Relaxed structures: P-31m Ta2N(10-10) on P42/nmc ZrO2(100)

3 cells of Ta2N(10-10) on 4 of ZrO2(100), with [1-210] along [001]; the film is strained by −1.5% and −2.6% in the plane and +2.0% along its normal. The learned potential PET-MAD placed the film on the substrate, for up to three pairs of terminations. DFT then relaxed up to 6 Å on each side of the interface, with the rest of the substrate held and the rest of the film rigid, and the same atoms of each slab alone.

The interface (27 N, 88 O, 54 Ta and 44 Zr atoms), relaxed in r2SCAN+rVV10:
213
Lattice="0 5.2012 0 -14.3834 0 0 0 0 46.08" pbc="T T F"
O -12.586 0.977 6.732
O -8.991 0.977 6.732
O -5.395 0.977 6.732
O -1.799 0.977 6.732
O -12.586 3.428 6.787
O -8.99 3.428 6.787
O -5.395 3.428 6.787
O -1.799 3.428 6.787
Zr -10.788 2.107 7.072
Zr -7.192 2.107 7.072
Zr -3.596 2.107 7.072
Zr 0 2.107 7.072
Zr -12.585 4.759 8.337
Zr -8.989 4.759 8.337
Zr -5.393 4.759 8.337
Zr -1.797 4.759 8.337
O -14.382 0.749 8.591
O -10.786 0.749 8.591
O -7.19 0.749 8.591
O -3.594 0.749 8.591
O -10.789 3.389 8.625
O -7.193 3.389 8.625
O -3.597 3.389 8.625
O -0.001 3.389 8.625
O -12.588 4.185 10.401
O -8.992 4.185 10.401
O -5.396 4.185 10.401
O -1.8 4.185 10.401
O -12.585 1.598 10.556
O -8.989 1.598 10.556
O -5.393 1.598 10.556
O -1.797 1.598 10.556
Zr -14.381 2.546 10.559
Zr -10.785 2.546 10.559
Zr -7.189 2.546 10.559
Zr -3.593 2.546 10.559
Zr -12.585 0 12.243
Zr -8.99 0 12.243
Zr -5.394 0 12.243
Zr -1.798 0 12.243
O -10.787 1.041 12.243
O -7.192 1.041 12.243
O -3.596 1.041 12.243
O 0 1.041 12.243
O -10.787 3.642 12.243
O -7.192 3.642 12.243
O -3.596 3.642 12.243
O 0 3.642 12.243
O -12.585 1.559 14.041
O -8.99 1.559 14.041
O -5.394 1.559 14.041
O -1.798 1.559 14.041
Zr -10.787 2.601 14.041
Zr -7.192 2.601 14.041
Zr -3.596 2.601 14.041
Zr 0 2.601 14.041
O -12.585 4.16 14.041
O -8.99 4.16 14.041
O -5.394 4.16 14.041
O -1.798 4.16 14.041
Zr -12.585 0 15.839
Zr -8.99 0 15.839
Zr -5.394 0 15.839
Zr -1.798 0 15.839
O -10.787 1.041 15.839
O -7.192 1.041 15.839
O -3.596 1.041 15.839
O 0 1.041 15.839
O -10.787 3.642 15.839
O -7.192 3.642 15.839
O -3.596 3.642 15.839
O 0 3.642 15.839
O -12.585 1.559 17.637
O -8.99 1.559 17.637
O -5.394 1.559 17.637
O -1.798 1.559 17.637
Zr -10.787 2.601 17.637
Zr -7.192 2.601 17.637
Zr -3.596 2.601 17.637
Zr 0 2.601 17.637
O -12.585 4.16 17.637
O -8.99 4.16 17.637
O -5.394 4.16 17.637
O -1.798 4.16 17.637
Zr -12.585 0 19.435
Zr -8.99 0 19.435
Zr -5.394 0 19.435
Zr -1.798 0 19.435
O -10.787 1.041 19.435
O -7.192 1.041 19.435
O -3.596 1.041 19.435
O 0 1.041 19.435
O -10.787 3.642 19.435
O -7.192 3.642 19.435
O -3.596 3.642 19.435
O 0 3.642 19.435
O -1.752 1.54 21.174
O -9.059 1.569 21.204
O -5.325 1.589 21.201
Zr -14.356 2.583 21.219
Zr -7.159 2.602 21.245
Zr -3.528 2.575 21.168
O -12.556 4.172 21.232
O -5.494 4.19 21.183
Zr -10.84 2.603 21.254
O -9.044 4.112 21.268
O -1.746 4.121 21.253
O -12.582 1.492 21.377
O -7.193 0.979 22.627
O -3.745 3.709 22.884
Zr -5.383 0.085 22.983
O -3.516 1.086 22.977
O -14.179 3.527 23.028
Zr -8.83 5.157 22.97
O -7.145 3.708 23.085
Zr -1.812 5.026 23.116
O -10.646 0.875 23.173
O -0.067 0.945 23.193
O -11.077 3.483 23.181
Zr -12.607 5.054 23.179
O -5.571 1.665 24.488
O -1.844 3.658 24.531
Zr -3.703 2.508 24.569
Zr -10.354 2.252 24.758
Zr -0.126 2.36 24.843
O -12.457 1.633 24.888
O -9.116 4.006 24.876
O -5.116 4.228 24.916
O -2.003 1.181 24.97
O -8.351 1.397 25.006
Zr -7.072 3.177 25.104
O -13.483 4.337 25.26
Ta -11.986 1.064 26.842
N -10.83 2.794 26.814
Ta -9.689 4.538 26.818
Ta -7.228 0.984 26.886
N -6.055 2.709 26.93
N -1.093 2.765 26.9
Ta -4.918 4.527 26.932
Ta -2.261 0.954 26.963
Ta -0.018 4.488 26.968
Ta -4.776 1.885 28.308
Ta -2.451 3.579 28.313
N -13.144 0.143 28.398
N -8.461 0.149 28.371
N -3.606 0.139 28.396
Ta -14.346 1.884 28.402
Ta -9.601 1.901 28.375
Ta -11.99 3.615 28.399
Ta -7.248 3.614 28.382
Ta -7.235 1.01 29.94
Ta -2.425 1.004 29.949
N -6.011 2.743 29.942
Ta -9.572 4.49 29.946
Ta -12.02 1.017 29.97
N -10.794 2.753 29.964
N -1.214 2.752 29.953
Ta -14.365 4.473 29.977
Ta -4.785 4.479 29.951
N -10.794 0.147 31.481
N -6.006 0.145 31.477
N -1.217 0.141 31.487
Ta -14.378 1.878 31.507
Ta -9.572 1.877 31.488
Ta -4.784 1.881 31.476
Ta -12.017 3.616 31.496
Ta -7.23 3.615 31.489
Ta -2.44 3.612 31.479
Ta -12.006 1.005 33.04
Ta -7.211 1.005 33.04
Ta -2.417 1.005 33.04
N -13.195 2.744 33.039
N -8.4 2.744 33.039
N -3.606 2.744 33.039
Ta -9.596 4.483 33.041
Ta -4.802 4.483 33.041
Ta -0.008 4.483 33.041
N -10.799 0.145 34.604
N -6.005 0.145 34.604
N -1.21 0.145 34.604
Ta -14.376 1.883 34.599
Ta -9.582 1.883 34.599
Ta -4.787 1.883 34.599
Ta -12.018 3.603 34.599
Ta -7.223 3.603 34.599
Ta -2.429 3.603 34.599
Ta -12.025 0.995 36.135
Ta -7.231 0.995 36.135
Ta -2.436 0.995 36.135
N -10.799 2.744 36.146
N -6.005 2.744 36.146
N -1.21 2.744 36.146
Ta -14.37 4.491 36.137
Ta -9.576 4.491 36.137
Ta -4.782 4.491 36.137
Ta -9.594 1.858 37.705
Ta -4.8 1.858 37.705
Ta -0.006 1.858 37.705
Ta -12.007 3.627 37.702
Ta -7.212 3.627 37.702
Ta -2.418 3.627 37.702
N -13.197 0.142 37.76
N -8.402 0.142 37.76
N -3.608 0.142 37.76
Ta -11.83 1.053 39.122
Ta -7.035 1.053 39.122
Ta -2.241 1.053 39.122
Ta -9.771 4.434 39.125
Ta -4.976 4.434 39.125
Ta -0.182 4.434 39.125
N -10.8 2.745 39.288
N -6.005 2.745 39.288
N -1.211 2.745 39.288

The strained slab of P-31m Ta2N(10-10) alone (27 N and 54 Ta atoms), relaxed in r2SCAN+rVV10:
81
Lattice="0 5.2012 0 -14.3834 0 0 0 0 25.6" pbc="T T F"
N -10.783 2.769 6.576
N -5.988 2.769 6.576
N -1.194 2.769 6.576
Ta -11.84 1.1 6.745
Ta -7.045 1.1 6.745
Ta -2.251 1.1 6.745
Ta -9.726 4.439 6.745
Ta -4.931 4.439 6.745
Ta -0.137 4.439 6.745
N -13.18 0.169 8.098
N -8.386 0.169 8.098
N -3.591 0.169 8.098
Ta -14.374 1.897 8.126
Ta -9.579 1.897 8.126
Ta -4.785 1.897 8.126
Ta -11.986 3.642 8.126
Ta -7.192 3.642 8.125
Ta -2.397 3.642 8.126
Ta -12.003 1.027 9.69
Ta -7.208 1.027 9.69
Ta -2.414 1.027 9.69
N -10.783 2.769 9.721
N -5.988 2.769 9.721
N -1.194 2.769 9.721
Ta -14.357 4.511 9.691
Ta -9.562 4.511 9.691
Ta -4.768 4.511 9.691
N -10.783 0.168 11.241
N -5.988 0.168 11.241
N -1.194 0.168 11.241
Ta -14.357 1.907 11.25
Ta -9.562 1.907 11.25
Ta -4.768 1.907 11.25
Ta -12.003 3.631 11.249
Ta -7.209 3.631 11.249
Ta -2.414 3.631 11.249
Ta -11.988 1.03 12.799
Ta -7.194 1.03 12.799
Ta -2.4 1.03 12.799
N -13.178 2.768 12.799
N -8.383 2.768 12.799
N -3.588 2.768 12.799
Ta -14.374 4.508 12.801
Ta -9.579 4.508 12.801
Ta -4.785 4.508 12.801
N -10.782 0.169 14.363
N -5.987 0.169 14.363
N -1.193 0.169 14.363
Ta -14.359 1.907 14.358
Ta -9.564 1.907 14.358
Ta -4.77 1.907 14.358
Ta -12 3.628 14.358
Ta -7.206 3.628 14.358
Ta -2.411 3.628 14.358
Ta -12.008 1.019 15.895
Ta -7.213 1.019 15.895
Ta -2.419 1.019 15.895
N -10.782 2.768 15.906
N -5.988 2.768 15.906
N -1.193 2.768 15.906
Ta -14.353 4.516 15.896
Ta -9.559 4.516 15.896
Ta -4.764 4.516 15.896
N -13.18 0.166 17.519
N -8.385 0.166 17.519
N -3.591 0.166 17.519
Ta -14.372 1.882 17.464
Ta -9.577 1.882 17.464
Ta -4.783 1.882 17.464
Ta -11.989 3.652 17.462
Ta -7.195 3.652 17.462
Ta -2.401 3.652 17.462
Ta -11.813 1.077 18.881
Ta -7.018 1.077 18.881
Ta -2.224 1.077 18.881
Ta -9.754 4.459 18.884
Ta -4.959 4.459 18.884
Ta -0.165 4.459 18.884
N -10.783 2.769 19.047
N -5.988 2.769 19.047
N -1.194 2.769 19.047
